Relaxed structures from a DFT study of an O vacancy holding one H in amorphous In-Hf oxide (In:Hf = 5:1)

They can include metastable forms and reference structures, such as a clean host or a free molecule. Learned potentials proposed many of the starting structures, and made any amorphous part.

A periodic cell (HHf10In50O94, charge +1), relaxed in r2SCAN:
155
Lattice="12.6233 0 0 0 12.6233 0 0 0 12.6233" pbc="T T T"
O 3.004 0.127 0.061
O 11.84 7.217 0.111
In 7.486 8.871 0.141
O 2.393 4.197 0.222
O 9.877 5.307 0.203
O 3.413 7.11 0.275
O 3.945 10.069 0.274
In 11.56 12.263 0.443
In 3.11 2.249 0.545
In 7.805 5.632 0.467
In 1.361 6.961 0.517
O 10.784 10.239 0.484
In 10.199 3.049 0.561
Hf 6.184 2.92 0.931
O 5.72 4.984 1.038
In 7.726 12.207 1.035
O 1.119 1.843 1.131
In 2.136 10.956 1.093
In 0.57 3.876 1.228
O 8.281 3.184 1.299
O 9.043 7.82 1.294
O 1.104 9.008 1.32
O 8.139 10.29 1.63
O 5.678 11.746 1.735
O 11.001 1.189 1.77
In 4.643 6.501 1.824
O 6.098 8.109 1.772
O 4.616 1.828 1.873
In 10.493 6.262 2.018
O 0.405 11.6 2.138
O 11.292 4.053 2.195
O 1.057 5.75 2.218
Hf 9.877 9.415 2.257
In 4.938 9.809 2.329
O 8.276 5.784 2.577
O 8.273 0.133 2.94
In 0.496 0.878 2.933
O 3.305 10.946 2.935
O 6.396 3.14 3.017
O 11.276 7.984 2.968
In 4.417 0.251 3.228
In 0.285 9.507 3.206
In 8.272 3.881 3.415
O 3.435 7.273 3.374
In 7.356 7.427 3.575
O 10.963 10.564 3.567
In 10.088 0.67 3.662
O 0.661 2.826 3.819
O 2.377 0.707 3.975
O 8.558 9.134 3.985
O 3.131 4.293 4.102
Hf 1.943 5.988 4.061
O 5.682 6.057 4.08
O 10.482 5.598 4.178
In 7.754 11.189 4.211
Hf 11.568 3.896 4.319
O 5.572 9.038 4.294
O 9.75 2.674 4.357
In 5.29 3.926 4.537
O 5.833 12.077 4.585
O 11.886 0.396 4.719
O 0.958 7.858 4.676
O 4.355 2.034 5.008
Hf 2.36 2.594 5.008
O 0.398 5.157 5.036
In 11.633 7.049 5.138
O 0.674 10.389 5.136
Hf 4.569 7.407 5.153
O 9.477 11.977 5.321
O 7.564 4.103 5.433
Hf 11.162 10.846 5.667
In 1.883 11.974 5.656
O 7.621 7.034 5.763
O 2.91 6.452 5.889
O 10.826 8.811 5.877
In 5.319 10.534 5.95
O 7.414 10.457 6.21
O 11.452 3.329 6.279
In 8.659 8.785 6.309
O 1.428 1.231 6.407
O 3.959 9.001 6.44
O 3.839 12.079 6.39
In 5.375 0.972 6.492
In 8.831 2.684 6.465
In 1.742 8.828 6.49
O 7.379 1.13 6.603
O 5.3 4.226 6.67
In 11.846 1.275 6.788
O 2.244 3.558 6.871
Hf 6.934 5.466 6.923
O 11.81 6.26 7.121
O 5.22 6.726 7.078
O 12.159 11.829 7.186
In 8.572 12.161 7.384
In 0.247 4.434 7.491
O 9.844 10.415 7.462
O 9.892 1.259 7.576
In 3.597 5.114 7.572
O 2.168 10.701 7.561
O 8.699 4.387 7.789
O 5.685 11.527 7.926
O 9.199 7.642 8.086
O 0.288 8.893 8.063
H 2.561 7.851 8.235
O 4.1 1.323 8.255
In 10.236 5.774 8.325
In 2.07 1.886 8.368
O 0.042 2.313 8.505
In 4.646 8.243 8.458
In 10.873 8.847 8.524
Hf 3.736 11.721 8.576
O 1.773 5.391 8.717
In 0.481 10.946 8.829
O 6.613 8.832 8.912
O 6.833 5.698 9.044
In 1.028 7.273 9.44
O 1.88 12.449 9.409
O 11.598 4.574 9.459
O 7.001 2.255 9.558
O 8.281 11.909 9.576
O 4.181 4.275 9.656
O 4.113 9.981 9.667
In 6.427 10.74 9.748
In 7.927 7.465 9.849
In 8.14 4.031 9.902
O 11.547 7.305 9.872
In 4.96 2.135 10.046
O 11.489 10.249 10.112
O 4.227 7.108 10.188
In 11.557 2.599 10.257
O 9.35 5.809 10.29
O 4.884 12.528 10.331
O 2.202 2.348 10.472
In 2.298 4.447 10.741
In 8.133 1.05 10.837
In 5.493 5.556 10.818
In 9.626 10.824 10.936
O 9.536 2.651 10.971
O 1.495 8.629 11.01
O 8.796 8.988 11.022
O 0.893 5.91 11.247
In 1.405 0.512 11.337
O 11.984 0.863 11.313
Hf 11.283 5.791 11.302
In 3.561 8.665 11.425
O 6.986 4.251 11.644
O 6.885 7.058 11.751
O 6.646 10.673 11.84
O 4.764 2.753 12.002
In 12.373 9.275 12.047
O 11.903 3.816 12.073
O 0.686 11.252 12.096
O 9.36 12.455 12.195
In 4.96 11.973 12.345
O 6.798 1.073 12.528

A periodic cell (HHf10In50O94, charge +1), relaxed in HSE06:
155
Lattice="12.6233 0 0 0 12.6233 0 0 0 12.6233" pbc="T T T"
O 11.855 7.277 0.037
O 2.994 0.131 0.063
In 7.495 8.866 0.126
O 2.41 4.161 0.189
O 9.88 5.336 0.226
O 3.386 7.13 0.223
O 3.917 10.065 0.262
In 7.794 5.616 0.466
In 1.341 6.998 0.478
O 10.802 10.267 0.484
In 11.575 12.282 0.467
In 3.115 2.235 0.571
In 10.2 3.075 0.597
Hf 6.178 2.916 0.956
In 7.727 12.197 1.026
O 5.73 4.979 1.092
In 2.124 10.961 1.102
O 1.143 1.893 1.209
In 0.586 3.906 1.199
O 8.277 3.26 1.311
O 9.055 7.825 1.283
O 1.1 9.027 1.341
O 8.16 10.282 1.564
In 4.628 6.532 1.724
O 5.678 11.737 1.705
O 10.968 1.214 1.765
O 6.082 8.117 1.769
O 4.615 1.822 1.903
In 10.426 6.251 2.066
O 0.402 11.651 2.117
O 11.326 4.076 2.201
O 1.126 5.761 2.157
Hf 9.878 9.409 2.238
In 4.947 9.818 2.324
O 8.228 5.82 2.588
O 8.299 0.086 2.926
O 3.322 10.953 2.911
In 0.504 0.892 2.961
O 6.396 3.138 3.048
O 11.273 7.953 2.953
In 4.42 0.234 3.226
In 0.281 9.474 3.218
O 3.494 7.212 3.344
In 8.244 3.928 3.443
In 7.323 7.449 3.61
O 10.999 10.521 3.558
In 10.072 0.706 3.663
O 0.647 2.804 3.892
O 2.386 0.692 3.998
Hf 1.957 5.978 4.028
O 8.541 9.157 3.952
O 3.112 4.265 4.116
O 10.426 5.587 4.194
In 7.762 11.191 4.227
Hf 11.555 3.897 4.324
O 5.737 6.034 4.252
O 5.565 9.024 4.288
O 9.719 2.691 4.364
In 5.264 3.915 4.551
O 5.83 12.039 4.561
O 11.862 0.397 4.706
O 0.979 7.869 4.673
O 0.353 5.218 4.923
O 4.357 2.029 5.044
Hf 2.352 2.574 5.036
In 11.636 7.028 5.129
O 0.69 10.399 5.127
Hf 4.557 7.396 5.16
O 9.483 11.966 5.303
O 7.554 4.088 5.457
Hf 11.173 10.841 5.641
In 1.906 11.964 5.665
O 7.669 7.059 5.785
O 2.909 6.425 5.866
O 10.834 8.797 5.853
In 5.333 10.524 5.951
O 7.422 10.448 6.213
O 11.516 3.318 6.276
In 8.691 8.794 6.312
O 1.432 1.202 6.431
O 3.86 12.066 6.396
In 5.361 0.968 6.516
In 8.782 2.676 6.478
In 1.738 8.83 6.495
O 3.97 9 6.454
O 7.357 1.102 6.629
O 5.28 4.235 6.681
In 11.846 1.275 6.778
O 2.208 3.547 6.89
Hf 6.92 5.486 6.898
O 11.799 6.197 7.098
O 5.209 6.735 7.091
O 12.141 11.835 7.173
O 9.856 10.406 7.443
In 8.596 12.154 7.374
O 9.883 1.259 7.519
O 2.164 10.706 7.543
In 0.224 4.399 7.562
In 3.575 5.105 7.556
O 8.695 4.387 7.795
O 5.677 11.493 7.939
O 9.221 7.657 8.102
O 0.277 8.909 8.058
H 2.51 7.831 8.192
O 4.095 1.316 8.276
In 10.233 5.78 8.327
In 2.058 1.867 8.377
O 0.024 2.278 8.534
In 4.677 8.259 8.451
In 10.878 8.856 8.533
Hf 3.74 11.711 8.581
O 1.778 5.383 8.725
In 0.469 10.953 8.79
O 6.623 8.838 8.944
O 6.856 5.725 9.024
In 1.024 7.264 9.437
O 1.868 12.426 9.403
O 11.584 4.556 9.464
O 7.002 2.261 9.592
O 8.295 11.918 9.571
O 4.186 4.273 9.67
O 4.089 9.969 9.656
In 6.452 10.748 9.745
O 11.552 7.273 9.82
In 8.144 4.037 9.906
In 7.95 7.476 9.853
In 4.964 2.131 10.064
O 11.488 10.262 10.101
O 4.238 7.134 10.163
In 11.561 2.599 10.293
O 9.353 5.809 10.291
O 4.879 12.519 10.34
O 2.195 2.339 10.457
In 2.309 4.434 10.738
In 5.513 5.588 10.74
In 8.144 1.058 10.851
In 9.635 10.832 10.94
O 9.537 2.658 10.976
O 1.483 8.603 11.014
O 8.8 9.007 11.014
O 0.89 5.884 11.241
In 1.422 0.493 11.321
Hf 11.286 5.805 11.304
O 12.021 0.889 11.365
In 3.544 8.684 11.392
O 6.957 4.291 11.62
O 6.899 7.061 11.754
O 6.621 10.658 11.822
O 4.775 2.699 12.027
In 12.377 9.311 12.04
O 11.883 3.828 12.09
O 0.699 11.252 12.095
O 9.36 12.45 12.178
In 4.935 11.934 12.335
O 6.854 1.103 12.56

A periodic cell (HHf10In50O94, charge -1), relaxed in r2SCAN:
155
Lattice="12.6233 0 0 0 12.6233 0 0 0 12.6233" pbc="T T T"
O 2.999 0.118 0.081
O 3.467 7.025 0.116
O 11.872 7.244 0.071
O 2.391 4.17 0.249
O 9.89 5.325 0.206
In 7.514 8.877 0.17
O 3.955 10.023 0.272
In 7.79 5.587 0.456
In 1.406 6.949 0.498
O 10.815 10.254 0.517
In 11.585 12.271 0.492
In 3.104 2.225 0.598
In 10.194 3.052 0.577
Hf 6.165 2.891 0.995
O 5.756 4.935 1.077
In 2.145 10.931 1.085
In 7.722 12.197 1.06
O 1.114 1.816 1.191
In 0.562 3.848 1.24
O 8.269 3.272 1.3
O 9.066 7.835 1.311
O 1.126 8.98 1.309
O 6.082 8.118 1.709
O 8.154 10.289 1.666
O 10.981 1.182 1.817
In 4.665 6.485 1.766
O 5.676 11.741 1.754
O 4.603 1.806 1.94
In 10.451 6.257 2.038
O 0.417 11.582 2.144
O 11.283 4.026 2.205
O 1.014 5.733 2.17
Hf 9.884 9.423 2.296
In 4.944 9.793 2.375
O 8.251 5.817 2.577
O 3.303 10.948 2.884
O 8.204 0.118 2.993
In 0.495 0.827 3.003
O 11.264 7.959 2.966
O 6.407 3.104 3.075
O 3.369 7.206 3.239
In 0.307 9.464 3.223
In 4.42 0.205 3.281
In 8.257 3.931 3.447
In 7.319 7.457 3.599
O 11.005 10.547 3.582
In 10.032 0.653 3.695
O 0.65 2.77 3.868
O 2.386 0.644 4.036
O 3.093 4.212 4.042
Hf 1.917 5.935 4.02
O 5.621 6.07 3.994
O 8.587 9.147 4.01
O 10.444 5.553 4.183
O 5.745 8.952 4.248
Hf 11.557 3.851 4.322
In 7.678 11.153 4.269
O 9.718 2.671 4.362
In 5.256 3.951 4.543
O 0.889 7.792 4.619
O 11.843 0.389 4.745
O 5.734 11.924 4.662
Hf 2.378 2.541 5.036
O 0.365 5.124 4.994
O 4.378 2.021 5.066
In 11.589 7.025 5.123
Hf 4.45 7.479 5.066
O 0.638 10.39 5.154
O 9.465 11.937 5.323
O 3.422 9.176 5.427
O 7.557 4.135 5.454
Hf 11.168 10.836 5.688
In 1.947 11.881 5.739
O 2.908 6.335 5.806
O 7.721 7.012 5.754
O 10.817 8.804 5.865
In 5.222 10.366 6.127
O 11.438 3.306 6.292
In 8.67 8.806 6.323
O 7.402 10.463 6.281
O 1.444 1.181 6.437
In 5.42 0.93 6.548
O 7.426 1.151 6.509
In 8.854 2.707 6.475
In 1.665 8.793 6.452
O 3.865 12.089 6.511
O 5.287 4.279 6.681
In 11.858 1.245 6.81
O 2.24 3.549 6.868
Hf 6.925 5.527 6.897
O 5.204 6.82 6.944
O 11.851 6.234 7.105
O 12.2 11.81 7.215
In 8.543 12.166 7.391
In 0.259 4.405 7.493
O 9.855 10.436 7.478
O 9.897 1.251 7.584
In 3.588 5.183 7.55
O 2.261 10.631 7.662
O 8.722 4.411 7.792
H 2.383 7.782 7.99
O 0.207 8.947 8.041
O 5.822 11.799 8.03
O 9.235 7.653 8.097
O 4.121 1.387 8.319
In 10.271 5.799 8.322
In 4.941 8.512 8.323
In 2.091 1.89 8.382
O 0.051 2.303 8.514
In 10.84 8.912 8.596
Hf 3.81 11.759 8.648
O 1.787 5.37 8.724
In 0.541 10.923 8.857
O 6.868 5.8 8.989
O 6.846 8.982 9.08
In 1.032 7.294 9.362
O 1.926 12.465 9.428
O 11.619 4.575 9.463
O 7.051 2.264 9.562
O 8.39 11.966 9.635
O 4.202 4.321 9.696
O 11.563 7.293 9.845
O 4.255 10.131 9.836
In 6.5 10.892 9.819
In 8.152 4.061 9.88
In 8.032 7.5 9.911
O 4.314 7.268 9.956
In 5.014 2.192 10.093
O 11.514 10.28 10.161
In 11.591 2.611 10.279
O 9.382 5.814 10.296
O 4.94 0.005 10.425
O 2.151 2.375 10.492
In 5.504 5.697 10.709
In 2.32 4.455 10.768
In 8.179 1.089 10.887
O 1.513 8.673 10.92
O 9.564 2.693 11.002
In 9.656 10.846 11.028
O 8.939 8.962 11.135
O 0.922 5.93 11.233
In 1.418 0.515 11.348
Hf 11.312 5.805 11.309
In 3.591 8.679 11.337
O 11.999 0.883 11.357
O 6.942 4.323 11.556
O 6.904 7.078 11.758
O 6.752 10.754 11.912
In 12.392 9.275 12.041
O 4.76 2.725 12.067
O 11.917 3.831 12.088
O 0.703 11.252 12.102
O 9.398 12.494 12.267
In 4.939 11.919 12.375
O 6.872 1.136 12.586

A periodic cell (HHf10In50O94, charge -1), relaxed in HSE06:
155
Lattice="12.6233 0 0 0 12.6233 0 0 0 12.6233" pbc="T T T"
O 6.975 1.278 0.002
O 2.94 0.172 0.098
O 3.811 10.067 0.133
O 2.372 4.15 0.208
O 9.894 5.377 0.238
In 7.452 8.944 0.182
In 7.793 5.662 0.467
In 1.337 6.983 0.468
O 10.811 10.263 0.497
In 11.57 12.285 0.506
In 3.095 2.237 0.638
In 10.176 3.086 0.601
Hf 6.169 2.965 1.009
In 7.672 12.242 1.049
In 2.12 10.93 1.081
In 0.554 3.888 1.203
O 5.795 5.051 1.182
O 1.129 1.9 1.314
O 8.278 3.39 1.334
O 9.001 7.831 1.279
O 1.105 8.988 1.317
In 4.652 6.679 1.521
O 5.953 8.317 1.627
O 5.625 11.82 1.628
O 8.151 10.34 1.69
O 10.929 1.208 1.796
O 4.595 1.876 1.979
O 1.073 5.748 2.129
In 10.381 6.221 2.103
O 0.395 11.629 2.109
O 11.31 4.046 2.22
Hf 9.871 9.383 2.248
O 8.218 5.85 2.645
In 5.064 9.94 2.631
O 3.299 10.977 2.831
O 11.24 7.909 2.933
O 8.182 0.132 2.993
In 0.499 0.825 3.029
O 6.412 3.122 3.091
In 4.424 0.233 3.245
In 0.293 9.432 3.215
O 3.582 6.951 3.272
In 8.239 3.944 3.487
O 11.033 10.476 3.549
In 10.009 0.681 3.675
In 7.382 7.366 3.811
O 2.395 0.615 4.043
O 0.63 2.715 3.996
Hf 1.946 5.881 4
O 8.616 9.109 4.008
O 3.078 4.133 4.097
O 10.404 5.537 4.221
In 7.763 11.106 4.221
Hf 11.547 3.838 4.338
O 5.805 8.704 4.293
O 5.672 11.433 4.27
O 9.715 2.672 4.356
In 5.22 3.861 4.571
O 5.846 5.903 4.591
O 0.91 7.781 4.567
O 11.817 0.366 4.722
O 0.333 5.151 4.91
O 4.406 1.916 5.058
Hf 2.364 2.477 5.078
In 11.607 7.003 5.116
Hf 4.458 7.368 5.139
O 0.686 10.405 5.124
O 9.488 11.913 5.273
O 3.45 9.128 5.359
O 7.604 4.059 5.502
Hf 11.198 10.829 5.645
In 2.089 11.835 5.705
O 2.855 6.278 5.816
O 7.832 7.028 5.912
O 10.855 8.79 5.864
In 5.26 10.318 6.125
O 7.42 10.506 6.248
O 11.465 3.272 6.3
In 1.7 8.786 6.39
In 8.704 8.848 6.388
O 1.478 1.086 6.473
O 7.403 1.122 6.462
In 8.862 2.687 6.496
O 4.043 12.101 6.459
In 5.419 1.123 6.739
O 5.257 4.108 6.747
In 11.866 1.209 6.79
Hf 6.864 5.482 6.829
O 2.183 3.498 6.898
O 11.821 6.17 7.081
O 5.109 6.71 7.073
O 12.165 11.787 7.211
O 9.855 10.431 7.446
In 8.537 12.154 7.358
O 9.889 1.209 7.519
In 0.218 4.368 7.55
In 3.571 5.114 7.555
O 2.324 10.678 7.586
O 8.724 4.384 7.824
H 2.381 7.776 7.95
O 0.254 8.963 7.991
O 5.886 11.879 8.116
O 9.288 7.699 8.158
In 10.239 5.808 8.315
In 4.988 8.52 8.285
O 4.09 1.431 8.359
In 2.04 1.853 8.405
O 0.002 2.251 8.532
In 10.899 8.928 8.557
Hf 3.877 11.786 8.645
O 1.778 5.351 8.723
In 0.588 10.916 8.786
O 6.895 5.808 8.966
O 6.884 8.976 9.052
In 1.03 7.279 9.321
O 1.931 12.43 9.424
O 11.594 4.561 9.459
O 7.014 2.285 9.605
O 8.418 11.989 9.624
O 4.191 4.341 9.73
O 11.578 7.274 9.781
O 4.305 10.167 9.795
In 6.563 10.863 9.808
In 8.128 4.083 9.896
O 4.334 7.328 9.929
In 8.056 7.522 9.93
O 11.514 10.295 10.116
In 4.988 2.224 10.163
In 11.578 2.618 10.308
O 9.381 5.83 10.309
O 4.832 0.075 10.448
O 2.121 2.378 10.472
In 5.525 5.751 10.623
In 2.308 4.457 10.764
O 1.471 8.718 10.809
In 8.182 1.102 10.891
O 9.553 2.708 11.003
In 9.675 10.864 11.011
O 0.904 5.926 11.219
In 3.525 8.729 11.24
O 8.867 9.031 11.153
In 1.419 0.497 11.325
Hf 11.308 5.834 11.292
O 12.026 0.928 11.415
O 6.92 4.399 11.57
O 6.88 7.122 11.759
O 6.719 10.81 11.885
In 12.39 9.325 11.986
O 4.753 2.773 12.12
O 11.878 3.858 12.098
O 0.679 11.262 12.095
In 4.834 11.849 12.315
O 9.378 12.483 12.252
O 3.359 7.067 12.62
O 11.872 7.327 12.6

A periodic cell (HHf10In50O94, charge +1), relaxed in r2SCAN:
155
Lattice="12.6233 0 0 0 12.6233 0 0 0 12.6233" pbc="T T T"
O 2.981 0.103 0.051
O 11.875 7.22 0.079
O 9.867 5.323 0.216
O 3.421 7.038 0.158
In 7.494 8.886 0.177
O 2.374 4.171 0.295
O 3.938 10.029 0.271
In 7.773 5.601 0.462
O 10.82 10.218 0.532
In 11.553 12.252 0.478
In 3.08 2.208 0.566
In 10.175 3.034 0.588
In 1.379 6.914 0.583
Hf 6.156 2.892 0.967
O 5.729 4.951 1.024
In 7.729 12.176 1.014
In 2.126 10.935 1.076
O 1.104 1.795 1.189
O 8.25 3.254 1.299
In 0.539 3.815 1.277
O 9.01 7.816 1.331
O 1.116 8.971 1.293
O 6.063 8.115 1.711
O 8.111 10.282 1.732
O 5.673 11.749 1.727
O 10.97 1.176 1.8
In 4.654 6.479 1.781
O 4.586 1.818 1.905
In 10.423 6.225 2.062
O 0.404 11.58 2.139
O 11.257 4.012 2.222
O 0.989 5.698 2.249
Hf 9.874 9.404 2.275
In 4.939 9.806 2.328
O 8.248 5.784 2.585
O 8.216 0.138 2.937
O 3.305 10.964 2.869
In 0.498 0.826 3.002
O 6.362 3.138 3.047
O 11.226 7.94 2.971
In 4.406 0.223 3.224
In 0.266 9.485 3.175
O 3.349 7.172 3.262
In 8.231 3.898 3.446
In 7.356 7.456 3.586
O 10.989 10.525 3.583
In 10.023 0.675 3.679
O 0.657 2.787 3.855
O 2.397 0.678 4.037
O 5.637 6.108 3.994
O 8.621 9.136 4.042
Hf 1.883 5.957 4.07
O 3.102 4.301 4.198
O 10.452 5.538 4.197
O 5.748 8.988 4.239
In 7.702 11.149 4.188
Hf 11.552 3.843 4.348
O 9.704 2.676 4.377
In 5.274 3.979 4.565
O 0.847 7.8 4.55
O 5.776 12.027 4.59
O 11.832 0.376 4.754
Hf 4.465 7.507 5.042
O 4.362 2.09 5.125
Hf 2.365 2.563 5.068
O 0.371 5.104 5.081
In 11.557 7.023 5.121
O 0.647 10.411 5.101
O 9.434 11.944 5.294
O 3.47 9.242 5.375
O 7.497 4.116 5.462
O 7.847 6.979 5.707
Hf 11.156 10.878 5.66
In 1.931 11.909 5.72
In 5.216 10.468 5.915
O 2.829 6.571 5.971
O 10.921 8.812 5.971
O 7.337 10.446 6.218
O 11.414 3.285 6.309
In 1.665 8.824 6.275
In 8.654 8.82 6.324
O 1.431 1.191 6.443
In 5.401 0.944 6.547
O 7.399 1.157 6.53
In 8.836 2.697 6.481
O 3.86 12.085 6.476
O 5.244 4.459 6.681
In 11.848 1.22 6.844
O 2.207 3.554 6.93
Hf 6.956 5.587 6.885
O 5.371 7.066 6.859
O 11.773 6.239 7.108
O 12.241 11.743 7.213
H 4.537 9.567 7.413
O 9.831 10.427 7.432
In 8.502 12.151 7.357
In 0.226 4.425 7.485
O 9.879 1.218 7.564
In 3.52 5.16 7.564
O 2.283 10.572 7.617
O 8.669 4.403 7.802
O 0.483 8.699 8.028
O 5.811 11.756 7.998
O 9.245 7.647 8.092
O 4.108 1.354 8.317
In 10.229 5.76 8.334
In 2.077 1.857 8.405
In 10.985 8.808 8.354
O 0.041 2.289 8.526
In 5.101 8.313 8.543
Hf 3.834 11.692 8.62
O 1.768 5.495 8.692
In 0.613 10.828 8.855
O 6.823 5.893 8.983
O 6.936 9.013 9.071
O 1.955 12.411 9.416
O 11.629 4.58 9.473
In 0.945 7.207 9.528
O 7.043 2.238 9.554
O 8.382 11.955 9.591
O 4.169 4.305 9.686
O 4.296 10.045 9.837
In 6.498 10.909 9.827
In 8.137 4.027 9.886
O 11.492 7.296 9.87
In 8.105 7.511 9.942
O 4.191 7.166 10.006
O 11.548 10.179 10.025
In 5.012 2.147 10.081
In 11.6 2.606 10.296
O 9.358 5.77 10.306
O 4.945 12.577 10.398
O 2.12 2.361 10.508
In 5.506 5.643 10.736
In 2.338 4.432 10.819
In 8.198 1.066 10.871
O 1.5 8.724 10.866
In 9.703 10.816 10.878
O 9.563 2.68 10.994
O 8.937 8.975 11.188
In 1.392 0.474 11.323
O 11.982 0.856 11.343
Hf 11.274 5.778 11.334
O 0.921 5.892 11.283
In 3.548 8.669 11.376
O 6.946 4.299 11.561
O 6.885 7.082 11.736
O 6.736 10.748 11.919
O 4.737 2.725 12.033
In 12.372 9.248 12.036
O 11.897 3.821 12.11
O 0.668 11.223 12.088
O 9.404 12.414 12.201
In 4.929 11.922 12.366
O 6.872 1.128 12.556

A periodic cell (HHf10In50O94, charge +1), relaxed in HSE06:
155
Lattice="12.6233 0 0 0 12.6233 0 0 0 12.6233" pbc="T T T"
O 11.898 7.256 0.014
O 2.969 0.097 0.065
O 3.417 7.038 0.141
O 9.873 5.343 0.23
In 7.508 8.877 0.16
O 2.398 4.127 0.275
O 3.904 10.009 0.267
In 7.768 5.584 0.452
In 1.376 6.947 0.54
O 10.845 10.228 0.547
In 11.551 12.259 0.494
In 3.095 2.187 0.602
In 10.177 3.05 0.623
Hf 6.162 2.88 1.004
In 7.723 12.151 0.992
O 5.743 4.937 1.054
In 2.105 10.929 1.086
O 1.128 1.834 1.258
O 8.254 3.316 1.317
In 0.559 3.839 1.251
O 9.027 7.818 1.318
O 1.106 8.982 1.317
In 4.658 6.485 1.737
O 6.055 8.116 1.699
O 8.126 10.264 1.676
O 5.664 11.727 1.689
O 10.927 1.195 1.781
O 4.593 1.807 1.946
In 10.373 6.216 2.093
O 0.398 11.623 2.128
O 11.293 4.028 2.226
O 1.056 5.71 2.191
Hf 9.875 9.395 2.259
In 4.939 9.795 2.314
O 8.214 5.816 2.583
O 3.312 10.952 2.848
O 8.241 0.086 2.913
In 0.514 0.836 3.027
O 11.221 7.913 2.965
O 6.366 3.143 3.083
In 4.408 0.18 3.201
O 3.385 7.155 3.243
In 0.258 9.459 3.184
In 8.21 3.951 3.474
In 7.335 7.473 3.597
O 11.014 10.485 3.58
In 10.004 0.709 3.672
O 0.648 2.765 3.921
Hf 1.898 5.958 4.037
O 5.659 6.1 4.049
O 8.604 9.158 4.021
O 2.424 0.672 4.056
O 3.085 4.283 4.207
O 10.403 5.528 4.202
O 5.732 8.99 4.219
In 7.705 11.155 4.198
Hf 11.546 3.847 4.348
O 9.673 2.694 4.385
O 0.858 7.813 4.55
In 5.257 3.985 4.586
O 5.771 11.996 4.556
O 11.808 0.379 4.733
O 0.329 5.167 4.978
Hf 4.466 7.499 5.045
Hf 2.364 2.551 5.096
In 11.563 6.998 5.11
O 0.662 10.43 5.094
O 4.364 2.128 5.213
O 9.433 11.942 5.274
O 3.477 9.233 5.409
O 7.479 4.124 5.487
Hf 11.156 10.878 5.634
O 7.876 6.999 5.699
In 1.959 11.908 5.722
O 2.847 6.542 5.948
In 5.223 10.46 5.905
O 10.939 8.795 5.967
O 7.334 10.443 6.218
O 11.476 3.279 6.302
In 1.654 8.843 6.263
In 8.667 8.829 6.312
O 1.434 1.165 6.463
In 8.783 2.698 6.485
O 3.884 12.074 6.477
In 5.386 0.945 6.59
O 7.376 1.142 6.551
O 5.221 4.528 6.694
In 11.843 1.227 6.826
O 5.416 7.145 6.843
Hf 6.948 5.63 6.879
O 2.158 3.544 6.951
O 11.752 6.182 7.088
O 12.202 11.757 7.2
In 8.523 12.152 7.341
H 4.509 9.62 7.441
O 9.832 10.416 7.402
O 9.869 1.228 7.503
In 3.472 5.137 7.549
In 0.196 4.396 7.552
O 2.256 10.605 7.595
O 8.665 4.401 7.816
O 0.505 8.695 8.029
O 5.804 11.761 8.023
O 9.253 7.661 8.094
O 4.093 1.348 8.35
In 10.22 5.767 8.34
In 11.004 8.795 8.323
In 2.057 1.832 8.421
O 0.017 2.251 8.549
In 5.113 8.347 8.535
Hf 3.834 11.678 8.626
O 1.761 5.505 8.687
In 0.585 10.857 8.808
O 6.837 5.935 8.96
O 6.929 9.028 9.104
O 1.941 12.39 9.423
O 11.61 4.556 9.478
In 0.939 7.197 9.542
O 7.047 2.236 9.592
O 8.394 11.966 9.575
O 4.166 4.301 9.71
O 11.493 7.265 9.822
In 6.512 10.929 9.825
In 8.157 4.017 9.896
In 8.116 7.525 9.94
O 4.272 10.05 9.851
O 4.221 7.188 9.987
O 11.553 10.177 9.994
In 5.021 2.134 10.109
In 11.611 2.598 10.331
O 9.357 5.772 10.306
O 4.942 12.571 10.417
O 2.095 2.351 10.501
In 5.528 5.665 10.673
In 2.352 4.408 10.831
In 9.712 10.816 10.841
In 8.217 1.065 10.885
O 1.5 8.652 10.924
O 9.572 2.676 11.001
O 8.943 8.991 11.174
In 1.404 0.455 11.323
O 0.919 5.848 11.276
Hf 11.275 5.781 11.332
O 12.013 0.867 11.388
In 3.551 8.658 11.364
O 6.934 4.336 11.527
O 6.905 7.083 11.735
O 6.718 10.738 11.904
In 12.376 9.273 12.04
O 4.758 2.666 12.067
O 11.88 3.822 12.125
O 0.674 11.216 12.089
O 9.411 12.382 12.171
In 4.89 11.858 12.348
O 6.954 1.164 12.595
